Relaxed surfaces of SnCrF7 (C2221)

Miller indices refer to the conventional cell with roughly a = 20.3 Å, b = 4.8 Å, c = 4.5 Å. A slab's termination, or an adsorbate's site, needn't be the most stable one. Unless it was free, the lattice is the bulk crystal's, which may come from another functional.

A (110) slab (4 Cr, 28 F and 4 Sn atoms), relaxed in r2SCAN:
36
Lattice="4.6391 0 0 0 10.3223 0 0 0 23.1511" pbc="T T F"
F 1.465 4.132 7.115
F 3.588 0.074 7.343
F 1.178 1.637 7.842
F 3.341 7.367 8.043
Cr 2.238 3.163 8.347
F 1.136 9.021 8.446
F 3.497 4.543 8.793
Sn 4.631 0.345 8.893
F 1.089 6.119 9.196
F 3.459 1.94 9.298
Sn 2.291 7.738 9.557
F 1.133 3.519 9.812
F 3.462 9.369 9.944
Cr 4.613 4.985 10.269
F 1.105 0.661 10.384
F 3.493 6.492 10.649
F 1.204 8.109 11.052
F 3.468 3.931 11.39
F 1.148 5.301 11.761
F 3.523 1.123 12.099
F 1.174 2.74 12.502
F 3.424 8.571 12.768
Cr 2.293 4.247 12.882
F 1.143 10.186 13.208
F 3.452 5.713 13.338
Sn 4.61 1.495 13.594
F 1.139 7.293 13.854
F 3.409 3.113 13.954
Sn 2.312 8.888 14.259
F 1.177 4.69 14.357
F 3.456 0.211 14.706
Cr 4.558 6.07 14.803
F 1.022 1.866 15.107
F 3.497 7.595 15.31
F 1.269 9.16 15.809
F 3.783 5.099 16.033

A (110) slab with CO added as an adsorbate (1 C, 8 Cr, 56 F, 1 O and 8 Sn atoms), relaxed in r2SCAN with the first 42 atoms held:
74
Lattice="9.2781 0 0 0 10.3223 0 0 0 23.1511" pbc="T T F"
F 1.465 4.132 5.865
F 6.105 4.132 5.865
F 3.588 0.074 6.093
F 8.227 0.074 6.093
F 1.178 1.637 6.592
F 5.817 1.637 6.592
F 3.341 7.367 6.793
F 7.98 7.367 6.793
Cr 2.238 3.163 7.097
Cr 6.878 3.163 7.097
F 1.136 9.021 7.196
F 5.775 9.021 7.196
F 3.497 4.543 7.543
F 8.136 4.543 7.543
Sn 4.631 0.345 7.643
Sn 9.271 0.345 7.643
F 1.089 6.119 7.946
F 5.728 6.119 7.946
F 3.459 1.94 8.048
F 8.098 1.94 8.048
Sn 2.291 7.738 8.307
Sn 6.93 7.738 8.307
F 1.133 3.519 8.562
F 5.772 3.519 8.562
F 3.462 9.369 8.694
F 8.101 9.369 8.694
Cr 4.613 4.985 9.019
Cr 9.252 4.985 9.019
F 1.105 0.661 9.134
F 5.744 0.661 9.134
F 3.493 6.492 9.399
F 8.132 6.492 9.399
F 1.204 8.109 9.802
F 5.843 8.109 9.802
F 3.468 3.931 10.14
F 8.107 3.931 10.14
F 1.148 5.301 10.511
F 5.787 5.301 10.511
F 3.523 1.123 10.849
F 8.162 1.123 10.849
F 1.174 2.74 11.252
F 5.813 2.74 11.252
F 3.436 8.549 11.494
F 8.037 8.57 11.506
Cr 2.298 4.263 11.631
Cr 6.944 4.255 11.635
F 1.131 10.182 11.942
F 5.793 10.208 11.935
F 3.441 5.687 12.121
F 8.088 5.7 12.114
Sn 4.61 1.5 12.339
Sn 9.254 1.503 12.336
F 5.726 7.314 12.545
F 1.07 7.319 12.56
F 3.405 3.119 12.732
F 8.04 3.092 12.706
Sn 2.295 8.863 12.961
Sn 6.944 8.906 13.003
F 1.193 4.7 13.13
F 5.79 4.666 13.088
F 3.446 0.184 13.42
F 8.104 0.21 13.458
Cr 4.688 6.144 13.574
Cr 9.215 6.089 13.633
F 1.026 1.853 13.86
F 5.621 1.865 13.882
F 3.402 7.515 14.044
F 8.077 7.601 14.067
F 1.287 9.141 14.545
F 5.845 9.207 14.502
F 8.288 5.01 14.684
F 5.309 6.155 15.205
C 0.999 6.493 15.416
O 1.442 6.601 16.437

A (110) slab (8 Cr, 56 F and 8 Sn atoms), relaxed in r2SCAN with the first 42 atoms held:
72
Lattice="9.2781 0 0 0 10.3223 0 0 0 23.1511" pbc="T T F"
F 1.465 4.132 5.865
F 6.105 4.132 5.865
F 3.588 0.074 6.093
F 8.227 0.074 6.093
F 1.178 1.637 6.592
F 5.817 1.637 6.592
F 3.341 7.367 6.793
F 7.98 7.367 6.793
Cr 2.238 3.163 7.097
Cr 6.878 3.163 7.097
F 1.136 9.021 7.196
F 5.775 9.021 7.196
F 3.497 4.543 7.543
F 8.136 4.543 7.543
Sn 4.631 0.345 7.643
Sn 9.271 0.345 7.643
F 1.089 6.119 7.946
F 5.728 6.119 7.946
F 3.459 1.94 8.048
F 8.098 1.94 8.048
Sn 2.291 7.738 8.307
Sn 6.93 7.738 8.307
F 1.133 3.519 8.562
F 5.772 3.519 8.562
F 3.462 9.369 8.694
F 8.101 9.369 8.694
Cr 4.613 4.985 9.019
Cr 9.252 4.985 9.019
F 1.105 0.661 9.134
F 5.744 0.661 9.134
F 3.493 6.492 9.399
F 8.132 6.492 9.399
F 1.204 8.109 9.802
F 5.843 8.109 9.802
F 3.468 3.931 10.14
F 8.107 3.931 10.14
F 1.148 5.301 10.511
F 5.787 5.301 10.511
F 3.523 1.123 10.849
F 8.162 1.123 10.849
F 1.174 2.74 11.252
F 5.813 2.74 11.252
F 3.432 8.564 11.53
F 8.035 8.569 11.531
Cr 6.931 4.242 11.626
Cr 2.302 4.262 11.634
F 5.795 10.206 11.946
F 1.137 10.181 11.958
F 3.443 5.681 12.134
F 8.075 5.712 12.098
Sn 4.607 1.492 12.344
Sn 9.257 1.5 12.338
F 1.086 7.318 12.583
F 5.733 7.322 12.552
F 3.409 3.118 12.729
F 8.049 3.113 12.705
Sn 2.301 8.872 13.008
Sn 6.949 8.913 13.033
F 1.192 4.716 13.123
F 5.808 4.676 13.089
F 3.447 0.203 13.446
F 8.101 0.225 13.467
Cr 9.181 6.081 13.561
Cr 4.695 6.157 13.585
F 1.028 1.871 13.855
F 5.637 1.882 13.868
F 3.414 7.516 14.066
F 8.097 7.595 14.069
F 5.842 9.227 14.519
F 1.263 9.155 14.56
F 8.515 5.102 14.839
F 5.43 6.232 15.163
